Relaxed crystal structures

RbHg(NO2)3 (R3), relaxed in r2SCAN:
{"group": "R3", "cell": {"a": 7.791, "c": 9.317}, "sites": [["Rb", "3a", 0, 0, 0], ["Hg", "3a", 0, 0, 0.4651], ["N", "9b", 0.1697, 0.3898, 0.3115], ["O", "9b", 0.006, 0.2408, 0.2833], ["O", "9b", 0.1141, 0.7361, 0.414]]}

RbZn(NO2)3 (R3), relaxed in r2SCAN:
{"group": "R3", "cell": {"a": 7.398, "c": 8.727}, "sites": [["Rb", "3a", 0, 0, 0], ["Zn", "3a", 0, 0, 0.4561], ["N", "9b", 0.1969, 0.3992, 0.2971], ["O", "9b", 0.0219, 0.2329, 0.2914], ["O", "9b", 0.0957, 0.6857, 0.4008]]}

LiCdSb3O6 (R3), relaxed in r2SCAN:
{"group": "R3", "cell": {"a": 10.721, "c": 5.57}, "sites": [["Li", "3a", 0, 0, 0.967], ["Cd", "3a", 0, 0, 0.4155], ["Sb", "9b", 0.8582, 0.1653, -0.1191], ["O", "9b", 0.8129, -0.0116, 0.6736], ["O", "9b", 0.9064, 0.0884, 0.1442]]}

NaCdSb3O6 (P3), relaxed in r2SCAN:
{"group": "P3", "cell": {"a": 7.01, "c": 5.138}, "sites": [["Cd", "1c", "2/3", "1/3", 0.81], ["Na", "1b", "1/3", "2/3", 0.9239], ["Sb", "3d", 0.3285, 0.0609, 0.3337], ["O", "3d", 0.3911, 0.0373, -0.0241], ["O", "3d", 0.2195, 0.273, 0.3307]]}

RbZnSb3O6 (P3), relaxed in r2SCAN:
{"group": "P3", "cell": {"a": 7.238, "c": 5.04}, "sites": [["Zn", "1c", "2/3", "1/3", 0.96], ["Rb", "1b", "1/3", "2/3", 0.9369], ["Sb", "3d", 0.3289, 0.0965, 0.4145], ["O", "3d", 0.3909, 0.0989, 0.0416], ["O", "3d", 0.1934, 0.2755, 0.4105]]}

RbCdAs3O6 (P3), relaxed in r2SCAN:
{"group": "P3", "cell": {"a": 6.815, "c": 4.839}, "sites": [["Cd", "1c", "2/3", "1/3", 0.844], ["Rb", "1b", "1/3", "2/3", 0.9254], ["As", "3d", 0.3168, 0.1023, 0.4114], ["O", "3d", 0.3536, 0.0995, 0.0653], ["O", "3d", 0.1833, 0.2726, 0.4631]]}

KCdAs3O6 (P3), relaxed in r2SCAN:
{"group": "P3", "cell": {"a": 6.72, "c": 4.836}, "sites": [["Cd", "1c", "2/3", "1/3", 0.844], ["K", "1b", "1/3", "2/3", 0.9167], ["As", "3d", 0.3182, 0.0897, 0.41], ["O", "3d", 0.3554, 0.0803, 0.064], ["O", "3d", 0.1945, 0.2737, 0.4616]]}

KCdAs3O6 (P3c1), relaxed in r2SCAN:
{"group": "P3c1", "cell": {"a": 6.757, "c": 9.653}, "sites": [["Cd", "2c", "2/3", "1/3", 0.422], ["K", "2b", "1/3", "2/3", 0.4612], ["As", "6d", 0.3165, 0.0881, 0.2058], ["O", "6d", 0.3611, 0.0794, 0.0339], ["O", "6d", 0.1946, 0.2722, 0.2268]]}

KCdAs3O6 (R3), relaxed in r2SCAN:
{"group": "R3", "cell": {"a": 6.771, "c": 15.253}, "sites": [["Cd", "3a", 0, 0, 0.279], ["K", "3a", 0, 0, 0.6406], ["As", "9b", 0.6774, 0.9191, 0.1173], ["O", "9b", 0.6512, 0.9297, 0.0066], ["O", "9b", 0.8089, 0.7413, 0.1401]]}

RbCdAs3O6 (Ama2), relaxed in r2SCAN:
{"group": "Ama2", "cell": {"a": 5.653, "b": 17.659, "c": 8.02}, "sites": [["Rb", "4b", 0.25, 0.1589, 0], ["Cd", "4a", 0, 0, 0.5068], ["As", "4b", 0.25, 0.1733, 0.4595], ["As", "4b", 0.25, 0.3501, 0.7903], ["As", "4b", 0.25, 0.4622, 0.3854], ["O", "4a", 0, 0, 1.0073], ["O", "4b", 0.25, 0.0299, 0.7284], ["O", "4b", 0.25, 0.0834, 0.372], ["O", "4b", 0.25, 0.4018, 0.973], ["O", "8c", 0.001, 0.213, 0.3368]]}

RbCdAs3O6 (Pbcm), relaxed in r2SCAN:
{"group": "Pbcm", "cell": {"a": 8.643, "b": 17.615, "c": 5.636}, "sites": [["Rb", "4d", 0.8844, 0.4028, 0.25], ["Cd", "4c", 0.3881, 0.25, 0], ["As", "4d", 0.3089, 0.423, 0.25], ["As", "4d", 0.1617, 0.1121, 0.25], ["As", "4d", 0.7392, 0.2113, 0.25], ["O", "4c", 0.8519, 0.25, 0], ["O", "4d", 0.5928, 0.2786, 0.25], ["O", "4d", 0.2517, 0.3284, 0.25], ["O", "4d", 0.3449, 0.1512, 0.25], ["O", "8e", 0.1839, 0.4545, 0.0011]]}
